Relaxed surfaces of CsGaAs4 (Pnma)

Miller indices refer to the conventional cell with roughly a = 10.5 Å, b = 3.8 Å, c = 17.5 Å. A slab's termination, or an adsorbate's site, needn't be the most stable one. Unless it was free, the lattice is the bulk crystal's, which may come from another functional.

A (103) slab (48 As, 12 Cs and 12 Ga atoms), relaxed in r2SCAN+rVV10:
72
Lattice="3.7901 0 0 0 34.8624 0 0 0 31.0421" pbc="T T F"
Cs 0.948 1.85 8.302
As 2.843 14.039 8.675
As 2.843 32.545 8.783
As 2.843 18.927 8.921
Ga 0.948 17.457 8.99
As 0.948 8.457 9.368
Ga 0.948 10.879 9.53
As 0.948 15.205 9.825
As 2.843 26.597 9.785
Cs 2.843 22.791 9.896
As 0.948 33.654 9.903
As 2.843 12.174 10.288
As 0.948 4.777 10.627
Cs 0.948 29.754 10.637
As 2.843 8.403 11.023
As 0.948 25.649 11.032
As 2.843 1.606 11.231
As 2.843 18.731 11.419
Ga 2.843 5.945 11.614
As 0.948 20.318 11.858
As 0.948 2.902 12.237
As 0.948 33.044 12.291
Ga 2.843 34.507 12.752
Cs 2.843 15.102 12.919
Cs 0.948 10.725 13.282
Ga 0.948 26.45 13.382
As 2.843 23.131 13.74
As 2.843 27.895 13.865
As 2.843 5.819 14.097
Ga 0.948 20.052 14.317
As 0.948 7.329 14.728
As 0.948 17.587 14.72
As 0.948 24.399 14.769
As 2.843 0.626 15.008
Cs 2.843 31.39 14.96
As 2.843 21.231 15.312
As 0.948 13.631 15.73
As 0.948 34.236 16.034
Cs 0.948 3.472 16.082
As 2.843 10.463 16.273
As 2.843 17.275 16.322
As 2.843 27.534 16.314
Ga 2.843 14.81 16.725
As 0.948 29.043 16.945
As 0.948 6.968 17.177
As 0.948 11.732 17.302
Ga 2.843 8.413 17.66
Cs 2.843 24.137 17.76
Cs 0.948 19.76 18.123
Ga 0.948 0.355 18.29
As 2.843 1.819 18.751
As 2.843 31.961 18.805
As 2.843 14.544 19.184
Ga 0.948 28.917 19.428
As 0.948 16.132 19.623
As 0.948 33.256 19.812
As 2.843 9.213 20.01
As 0.948 26.46 20.019
Cs 2.843 5.108 20.405
As 2.843 30.085 20.416
As 0.948 22.688 20.754
As 2.843 1.208 21.139
Cs 0.948 12.072 21.146
As 2.843 19.657 21.217
As 0.948 8.265 21.257
Ga 2.843 23.983 21.512
As 2.843 26.406 21.674
As 0.948 15.935 22.121
Ga 2.843 17.406 22.052
As 0.948 2.317 22.259
As 0.948 20.823 22.368
Cs 2.843 33.012 22.74

A (211) slab (64 As, 16 Cs and 16 Ga atoms), relaxed in r2SCAN+rVV10 with the first 34 atoms held:
96
Lattice="12.6306 0 0 2.2746 17.4903 0 0 0 28.223" pbc="T T F"
As 3.082 16.844 11.917
As 6.065 4.492 12.016
As 12.38 4.466 12.011
Cs 6.644 16.396 12.146
Ga 9.299 6.39 12.408
Ga 5.607 11.101 12.83
Cs 8.261 1.094 13.091
As 2.525 13.024 13.226
As 8.841 12.998 13.222
As 11.823 0.647 13.32
As 3.264 10.689 13.378
Ga 11.922 14.941 13.506
As 7.123 9.33 13.673
As 12.73 12.625 13.714
As 6.415 13.207 13.816
Cs 10.684 9.672 14.041
As 3.052 1.824 14.061
Cs 1.946 7.293 14.182
As 9.579 15.141 14.162
As 6.216 3.758 14.407
As 12.531 4.34 14.509
As 5.508 7.635 14.55
Ga 0.709 2.023 14.717
As 9.367 6.276 14.845
As 13.438 16.318 14.903
As 10.105 3.941 14.997
As 3.79 3.967 15.001
Cs 4.369 15.871 15.132
Ga 7.024 5.864 15.393
Ga 3.332 10.575 15.815
Cs 5.987 0.568 16.077
As 6.566 12.473 16.207
As 12.881 12.499 16.212
As 9.549 0.121 16.306
Cs 6.465 8.48 7.794
As 4.167 5.655 8.092
As 9.4 6.279 8.091
As 0.971 7.011 8.255
As 9.9 8.749 8.576
As 3.635 15.165 8.645
Cs 11.564 3.126 8.655
Cs 9.054 16.907 8.804
As 5.013 17.122 8.85
As 2.009 4.979 8.969
As 8.135 4.485 9.147
Ga 5.629 4.253 9.189
Ga 11.47 6.906 9.346
As 11.114 13.603 10.131
As 5.496 11.394 10.235
As 1.475 1.055 10.329
Cs 12.915 10.216 10.369
Ga 7.858 11.626 10.358
As 4.645 13.737 10.549
Ga 14.402 15.367 10.468
As 5.357 2.442 10.848
As 9.316 9.687 10.773
As 2.35 13.016 10.827
As 8.819 13.817 10.821
Cs 4.044 7.882 10.966
As 11.988 15.673 11.018
As 8.483 4.22 11.545
As 2.149 4.871 11.514
As 7.66 8.083 11.594
Ga 2.989 2.557 11.656
As 11.627 6.81 11.787
As 13.634 10.155 16.436
As 4.97 8.882 16.629
Ga 9.642 14.408 16.567
As 10.481 12.094 16.709
As 4.148 12.745 16.678
As 0.643 1.292 17.205
Cs 8.587 9.083 17.257
As 3.811 3.148 17.402
As 10.281 3.948 17.396
As 3.315 7.277 17.45
As 7.274 14.523 17.375
As 7.986 3.228 17.674
Ga 10.859 1.598 17.755
Ga 4.773 5.339 17.865
Cs 12.346 6.749 17.854
As 11.155 15.91 17.894
As 7.134 5.571 17.988
As 1.516 3.362 18.092
Ga 13.791 10.058 18.877
Ga 7.001 12.711 19.034
As 4.496 12.479 19.076
As 10.622 11.986 19.254
Cs 3.577 0.058 19.419
As 9.892 17.333 19.373
As 8.996 1.799 19.578
As 2.731 8.216 19.647
Cs 13.697 13.839 19.568
As 11.659 9.954 19.968
As 3.231 10.686 20.132
As 8.463 11.31 20.131
Cs 6.165 8.485 20.429

A (115) slab (80 As, 20 Cs and 20 Ga atoms), relaxed in r2SCAN+rVV10 with the first 42 atoms held:
120
Lattice="10.7907 0 0 -4.1347 24.7292 0 0 0 28.7953" pbc="T T F"
As 8.507 4.356 12.113
As 4.62 3.753 12.305
Ga 7.818 13.333 12.272
Cs -0.858 20.671 12.252
Cs 8.109 7.901 12.645
Ga 6.23 0.5 12.727
As 2.446 2.671 12.925
As 0.755 6.359 12.907
As -0.031 15.361 13.039
As 4.713 10.151 13.134
As 5.165 18.432 13.19
As 4.606 7.671 13.427
As 0.018 24.12 13.371
As 9.35 2.462 13.522
As 6.872 15.152 13.636
As 8.564 11.464 13.654
Ga 3.089 17.322 13.834
Cs 1.209 9.921 13.916
Ga 1.5 4.49 14.289
As 4.699 14.069 14.256
Cs 6.042 21.881 14.309
As 0.811 13.467 14.448
As 1.314 18.913 14.517
As 2.538 21.092 14.516
As 7.176 1.809 14.585
Ga 6.487 10.787 14.744
Cs -2.189 18.125 14.724
As 3.289 1.207 14.776
Cs 6.778 5.355 15.117
Ga 0.764 22.683 15.199
As 1.115 0.125 15.397
As -0.577 3.813 15.379
As -1.362 12.815 15.511
As 3.381 7.605 15.606
As 3.834 15.886 15.662
As -1.313 21.574 15.843
As 3.275 5.125 15.899
As 3.884 24.645 15.993
As 7.233 8.918 16.126
As 5.541 12.605 16.108
Ga 1.757 14.776 16.306
Cs -0.122 7.375 16.387
As 7.975 14.738 7.947
Cs 1.084 3.641 8.138
As 0.721 7.295 8.368
As 6.779 12.857 8.39
As -1.368 19.326 8.379
Cs 4.314 15.942 8.593
As 7.626 5.333 8.711
As 0.008 17.352 8.69
Cs 0.755 22.195 8.723
As 9.114 1.286 9.169
As 7.216 18.819 9.303
As 3.315 19.185 9.343
Ga 4.476 21.714 9.377
Cs -1.353 10.509 9.494
As 3.54 24.138 9.614
As 9.558 6.669 9.771
Ga 4.419 8.45 9.789
Ga -1.677 15.881 9.836
As 1.974 8.665 9.998
Ga 7.664 3.052 10.17
As 5.904 6.43 10.243
As 3.842 5.088 10.39
As 6.584 20.99 10.402
As 1.261 18.288 10.629
As 6.024 12.625 10.666
As 5.52 1.99 10.849
As 5.942 10.141 10.968
As -0.143 4.92 11.166
As -0.857 14.005 11.161
As -2.739 17.587 11.24
Cs 2.538 12.582 11.302
Ga 4.488 19.857 11.388
Cs -3.434 24.652 11.539
Ga 2.83 6.942 11.737
As 5.936 16.539 11.847
As 2.097 16.162 11.863
As 3.849 23.633 12.047
As 2.674 21.458 12.086
As 3.35 11.579 16.686
As -0.432 11.015 16.837
Cs 4.766 19.27 16.783
Ga 0.301 2.014 16.861
As 0.014 16.377 16.992
As 1.182 18.554 16.951
As -2.098 23.454 17.17
As 1.739 23.827 17.18
Ga 5.155 8.349 17.296
Cs 7.364 15.313 17.416
Ga -0.688 20.108 17.629
Cs 5.288 2.687 17.712
As 6.642 22.249 17.747
As 8.217 10.385 17.807
As 8.891 1.228 17.918
As 2.016 5.089 18.059
As 2.486 13.317 18.195
As 2.455 21.614 18.396
As 4.126 10.221 18.597
As -2.724 18.885 18.629
As 1.792 2.766 18.688
As 2.072 8.878 18.764
Ga 5.124 23.757 18.833
Ga 0.327 12.274 18.862
As 5.982 6.621 19.024
Ga 3.511 6.816 19.211
As 9.251 8.641 19.235
As 0.296 15.901 19.442
Cs 9.386 4.764 19.471
Cs 3.607 16.796 19.505
Ga -0.567 18.308 19.689
As 0.39 20.827 19.704
As -3.479 20.987 19.749
As -1.147 14.013 19.866
As 0.372 9.998 20.296
Cs -0.56 24.188 20.293
As 5.065 20.326 20.43
As 3.764 22.406 20.355
As 7.277 7.993 20.618
Cs 6.923 11.626 20.826

A (114) slab (64 As, 16 Cs and 16 Ga atoms), relaxed in r2SCAN+rVV10 with the first 30 atoms held:
96
Lattice="10.7907 0 0 -5.4659 22.3204 0 0 0 27.1572" pbc="T T F"
As 9.35 1.515 11.794
As -1.313 20.767 11.984
Ga 6.487 9.924 12.087
Ga 1.5 3.616 12.332
As 3.834 15.094 12.434
As -1.362 12.025 12.625
As 7.176 0.985 12.923
Cs 6.778 4.568 13.059
As 3.289 0.407 13.18
As 5.541 11.883 13.241
Ga 1.757 14.062 13.197
Cs 4.711 18.645 13.164
As 3.381 6.858 13.295
As -0.577 3.063 13.49
As 1.207 17.885 13.457
As 7.233 8.22 13.667
As -0.017 15.719 13.7
As 3.275 4.426 13.862
As -4.351 21.721 13.916
As 3.367 10.876 13.977
Cs -3.521 14.958 13.993
Ga -0.567 19.541 13.96
Cs -0.122 6.716 14.098
As -0.52 10.299 14.234
As 2.552 21.579 14.532
As -2.644 18.51 14.723
Ga 5.156 7.668 14.825
Ga 0.169 1.359 15.07
As 2.503 12.837 15.173
As 8.097 9.768 15.363
Cs -0.168 19.67 8.11
As 3.739 15.925 8.159
Cs 2.7 12.265 8.273
As 5.664 9.872 8.438
As 2.911 3.587 8.505
As 6.069 15.238 8.533
As 3.11 20.906 8.476
As 0.304 3.885 8.917
As -1.201 11.654 8.894
Ga 7.795 0.819 8.959
As 5.384 0.782 9.169
Ga 7.158 11.597 9.318
As 5.312 17.451 9.323
Cs 7.916 7.075 9.454
As 8.92 2.911 9.809
As -0.452 13.739 9.836
Ga 2.871 5.535 9.976
Cs -4.62 21.039 10.135
As 4.356 2.696 10.358
As 6.628 13.767 10.451
Ga 3.283 16.426 10.514
As 4.664 9.296 10.553
As 0.595 5.4 10.808
As 2.579 20.247 10.783
Cs -2.078 16.888 10.942
As 1.399 17.979 10.932
As -2.041 10.339 10.99
As 4.656 6.714 11.135
As 2.352 1.603 11.219
Cs 1.266 9.05 11.182
Ga 0.721 21.839 11.226
As 4.49 13.017 11.327
As 0.806 12.527 11.504
As 0.384 21.076 15.653
As -3.3 20.587 15.83
As 4.304 9.68 15.939
Ga 0.469 11.765 15.932
Cs 5.39 2.233 15.975
As 2 4.57 16.023
As 8.697 0.944 16.167
As -0.209 15.624 16.225
Cs 3.268 16.716 16.215
As 6.061 5.884 16.349
As -1.388 13.357 16.374
As 1.992 1.988 16.605
Ga -2.092 17.178 16.643
As 5.353 19.837 16.707
As 2.3 8.587 16.799
Cs 5.81 12.565 17.022
Ga 3.785 5.748 17.181
As 8.527 8.373 17.348
As 1.642 19.865 17.321
Cs 9.53 4.209 17.703
As 6.668 16.152 17.834
Ga 4.822 22.006 17.84
As 1.272 10.502 17.988
As 6.352 7.398 18.24
Ga -1.139 10.464 18.198
As 2.391 21.95 18.263
As 5.912 18.366 18.624
As 0.992 1.411 18.719
As 3.745 7.697 18.652
As -1.92 12.697 18.681
Cs -1.51 21.339 18.885
Cs 1.358 13.934 19.048
As -2.548 17.679 18.998

A (112) slab (64 As, 16 Cs and 16 Ga atoms), relaxed in r2SCAN+rVV10 with the first 42 atoms held:
96
Lattice="10.7907 0 0 2.6624 18.6304 0 0 0 28.5389" pbc="T T F"
As 7.608 5.32 11.887
As 0.719 1.755 12.001
As 4.57 3.166 11.956
As 10.631 8.022 12.037
Ga 12.291 17.003 12.033
As 9.35 14.837 12.136
As 8.004 10.99 12.194
Ga 6.23 12.722 12.188
Cs 6.778 18.127 12.448
Cs 8.006 1.855 12.81
As 5.435 5.145 13.122
Ga 8.554 7.261 13.07
As 6.78 8.992 13.063
Ga 2.494 2.979 13.225
As 4.153 11.96 13.221
As 10.214 16.816 13.302
As 3.275 18.227 13.257
As 7.176 14.662 13.371
Cs 3.276 8.351 13.567
As 1.547 5.19 13.752
As 3.289 14.186 13.787
As 10.164 4.444 14.752
As 11.906 13.44 14.787
Cs 10.177 10.279 14.972
As 3.239 1.814 15.237
As 6.277 3.968 15.168
As 10.179 0.403 15.282
As 9.3 6.67 15.318
Ga 10.96 15.651 15.314
As 8.018 13.486 15.417
As 6.673 9.639 15.475
Ga 4.899 11.37 15.469
Cs 5.447 16.775 15.729
Cs 6.675 0.503 16.091
As 5.449 7.64 16.344
As 4.104 3.793 16.403
Ga 7.223 5.909 16.351
Ga 1.162 1.627 16.506
As 2.822 10.608 16.502
As 12.734 16.875 16.538
As 8.883 15.464 16.583
As 5.845 13.31 16.652
Cs 7.378 18.597 7.81
As 11.546 6.236 7.97
Cs 2.098 13.328 7.964
As 4.199 16.151 8.18
As 5.865 4.671 8.304
As 9.019 6.866 8.373
As 2.282 2.733 8.554
As 1.479 8.412 8.792
As 9.469 12.309 8.851
As 10.642 16.144 8.911
Cs 9.456 3.271 9.142
Ga 3.027 17.967 9.143
Ga 7.798 13.862 9.369
Ga 4.07 3.896 9.685
As 7.002 6.259 9.68
Ga 9.919 8.585 9.808
Cs 4.959 9.383 9.771
As 8.291 10.429 9.761
As 2.19 6.298 9.933
As 5.521 13.278 9.87
As 11.532 18.167 9.9
As 1.994 0.907 10.099
As 8.561 16.074 10.107
As 4.703 15.52 10.48
As 2.493 14.79 11.477
As 11.189 5.707 11.607
Cs 11.566 11.64 11.584
As 2.264 12.924 16.931
Cs 1.887 6.991 16.955
As 10.96 3.84 17.062
As 8.75 3.11 18.059
As 4.892 2.557 18.432
As 11.459 17.723 18.44
As 1.921 0.464 18.639
As 11.263 12.333 18.606
As 7.932 5.353 18.669
Ga 3.534 10.045 18.731
As 5.162 8.202 18.778
Cs 8.494 9.247 18.768
As 6.452 12.371 18.859
Ga 9.383 14.734 18.853
Ga 5.655 4.768 19.169
Ga 10.427 0.663 19.396
Cs 3.997 15.359 19.397
As 2.811 2.487 19.628
As 3.984 6.321 19.688
As 11.974 10.219 19.747
As 11.172 15.897 19.985
As 4.434 11.764 20.166
As 7.588 13.959 20.235
As 9.254 2.48 20.359
Cs 11.355 5.302 20.574
As 1.907 12.395 20.568
Cs 6.075 0.034 20.729

A (101) slab (32 As, 8 Cs and 8 Ga atoms), relaxed in r2SCAN+rVV10:
48
Lattice="3.7901 0 0 0 19.9698 0 0 0 32.52" pbc="T T F"
As 0.948 0.173 8.332
Cs 2.843 9.116 8.554
Ga 2.843 1.454 8.921
As 2.843 3.906 8.893
As 2.843 12.841 9.051
Cs 2.843 17.269 9.435
As 0.948 14.089 9.964
As 0.948 6.691 10.35
As 0.948 4.247 10.495
As 0.948 10.55 11.245
As 2.843 0.671 11.459
Ga 2.843 7.156 11.799
As 0.948 19.13 11.975
Ga 0.948 12.858 12.132
As 2.843 9.529 12.528
As 2.843 15.805 13.184
As 2.843 13.379 13.567
As 2.843 5.721 13.786
Cs 0.948 2.651 13.964
Ga 0.948 18.821 14.45
As 0.948 16.371 14.724
As 0.948 6.769 15.035
Cs 0.948 10.631 15.381
As 2.843 19.861 15.58
As 0.948 5.221 16.94
Cs 2.843 14.45 17.139
As 2.843 18.312 17.485
As 2.843 8.711 17.796
Ga 2.843 6.26 18.07
Cs 2.843 2.46 18.556
As 0.948 19.36 18.734
As 0.948 11.702 18.953
As 0.948 9.276 19.336
As 0.948 15.553 19.992
Ga 2.843 12.223 20.388
As 2.843 5.951 20.545
Ga 0.948 17.925 20.721
As 0.948 4.44 21.061
As 2.843 14.531 21.275
As 2.843 0.865 22.025
As 2.843 18.391 22.17
As 2.843 10.992 22.556
Cs 0.948 7.812 23.085
As 0.948 12.24 23.469
As 0.948 1.205 23.627
Ga 0.948 3.658 23.599
Cs 0.948 15.965 23.967
As 2.843 4.938 24.188

A (214) slab (80 As, 20 Cs and 20 Ga atoms), relaxed in r2SCAN+rVV10 with the first 44 atoms held:
120
Lattice="12.6306 0 0 -3.5323 21.066 0 0 0 29.0988" pbc="T T F"
As 4.281 19.823 12.345
Ga -0.549 9.665 12.351
As 3.772 4.199 12.468
Cs -0.929 18.62 12.512
As 4.958 11.367 12.808
As 8.291 7.268 12.98
Cs 4.729 7.77 12.963
As -1.357 11.85 13.148
As 0.759 0.913 13.185
As 7.074 0.935 13.2
As 2.532 11.303 13.435
As 8.848 11.281 13.419
As 4.649 0.366 13.472
As 7.631 4.949 13.639
Cs 11.193 4.446 13.657
As 10.964 0.849 13.812
Cs 0.688 14.662 14.107
As -0.481 8.018 14.152
Ga 3.84 2.551 14.268
As 8.109 13.459 14.275
As 5.865 16.722 14.513
Ga 4.349 18.683 14.503
Ga 5.766 12.854 14.596
As 4.25 14.815 14.586
Ga 9.807 7.92 14.83
As 2.006 18.078 14.824
As 1.498 2.453 14.947
Cs 9.427 16.875 14.991
As 2.683 9.622 15.287
Cs 2.455 6.025 15.442
As 6.016 5.522 15.459
As 8.999 10.105 15.627
As 7.583 20.234 15.664
As 1.267 20.256 15.679
As 6.573 9.536 15.898
As 0.258 9.558 15.914
As -1.158 19.687 15.951
Cs 8.918 2.701 16.136
As 5.356 3.203 16.118
As 5.157 20.17 16.291
As 9.875 6.272 16.631
Cs -1.586 12.917 16.586
Ga 1.566 0.806 16.747
As 5.834 11.714 16.754
As 3.059 13.984 7.954
Cs 3.416 8.234 8.218
Cs 6.218 16.263 8.428
As 5.398 3.827 8.641
As -0.112 9.559 8.567
As 0.06 16.673 8.595
As 1.008 14.539 8.922
As 3.682 11.932 9.064
As 3.308 4.54 9.335
As 8.979 18.273 9.613
As -2.157 20.167 9.589
Cs 1.472 20.635 9.551
As 10.023 0.705 9.738
As 6.421 5.744 9.71
Ga 1.446 10.99 9.861
Ga -1.979 16.482 9.853
Ga 12.404 0.768 9.97
Ga 8.73 5.037 10.108
As 10.853 9.241 10.224
As 6.909 13.218 10.178
Cs 7.386 9.718 10.267
As 2.975 2.574 10.785
As 0.673 13.146 10.823
Cs 0.784 6.375 10.929
As -1.752 12.871 10.938
As 6.945 2.101 11.022
As 9.304 2.73 10.994
As 4.655 13.122 11.071
As 10.054 6.714 11.317
As 0.583 2.62 11.364
Cs 2.966 16.472 11.53
As -2.38 15.093 11.749
Ga 6.117 4.291 11.793
As 1.889 9.638 11.809
Ga 6.622 20.466 11.923
Ga 7.831 14.507 12.026
As 8.119 18.446 11.983
As 6.467 16.595 12.109
As 3.648 14.942 16.99
As 1.996 13.091 17.116
Ga 2.284 17.03 17.073
Ga 3.493 11.071 17.176
As 11.758 0.833 17.289
Ga 7.53 6.18 17.306
As -0.135 16.444 17.35
Cs 7.149 15.065 17.568
As 0.434 7.851 17.735
As 3.594 3.757 17.782
As 5.46 18.415 18.028
As 4.343 7.741 18.105
As 6.702 8.37 18.077
Cs 0.233 4.096 18.17
As -0.763 18.666 18.161
As 10.672 7.897 18.313
As 9.442 18.39 18.276
Cs 6.261 0.753 18.832
As 2.794 1.23 18.875
As 3.206 18.319 18.921
Ga 4.917 5.434 18.991
Ga 1.243 9.703 19.129
Ga -0.536 15.055 19.245
Ga 8.669 20.547 19.237
As 7.226 4.727 19.389
As 3.624 9.766 19.361
Cs 8.643 10.902 19.548
As -0.358 11.37 19.51
As 1.136 13.264 19.485
As 10.34 5.931 19.764
As 6.433 19.605 20.035
As 9.107 16.998 20.177
As 1.128 0.912 20.531
As 8.249 6.644 20.458
As 10.055 14.864 20.504
Cs 3.897 15.274 20.671
Cs 10.232 2.237 20.881
As 7.056 17.553 21.144
